Relaxed surfaces of NdRh2P (Cmcm)

Miller indices refer to the conventional cell with roughly a = 4.0 Å, b = 18.0 Å, c = 4.0 Å. A slab's termination, or an adsorbate's site, needn't be the most stable one. Unless it was free, the lattice is the bulk crystal's, which may come from another functional.

A (010) slab (2 Nd, 2 P and 4 Rh atoms), relaxed in RPBE:
8
Lattice="4.0395 0 0 0 4.0441 0 0 0 22.8217" pbc="T T F"
Rh 0 1.011 7.828
Nd 2.02 3.033 8.759
P 0 1.011 10.057
Rh 2.02 1.011 11.412
Rh 0 3.033 11.41
P 2.02 3.033 12.764
Nd 0 1.011 14.063
Rh 2.02 3.033 14.993

A (010) slab with CO added as an adsorbate (1 C, 4 Nd, 1 O, 4 P and 8 Rh atoms), relaxed in RPBE with the first 10 atoms held:
18
Lattice="4.0395 4.0441 0 -4.0395 4.0441 0 0 0 22.8217" pbc="T T F"
Rh 0 1.011 6.578
Rh 0 5.055 6.578
Nd -2.02 3.033 7.509
Nd 2.02 3.033 7.509
P 0 1.011 8.807
P 0 5.055 8.807
Rh 0 3.033 10.16
Rh -2.02 5.055 10.162
Rh 2.02 5.055 10.162
Rh 0 7.077 10.16
P -2.02 3.033 11.532
P 2.019 3.033 11.491
Nd -0.001 1.011 12.825
Nd 0 5.055 12.825
Rh 2.019 3.033 13.719
Rh -2.022 3.033 13.905
C -2.032 3.032 15.807
O -2.041 3.032 16.969
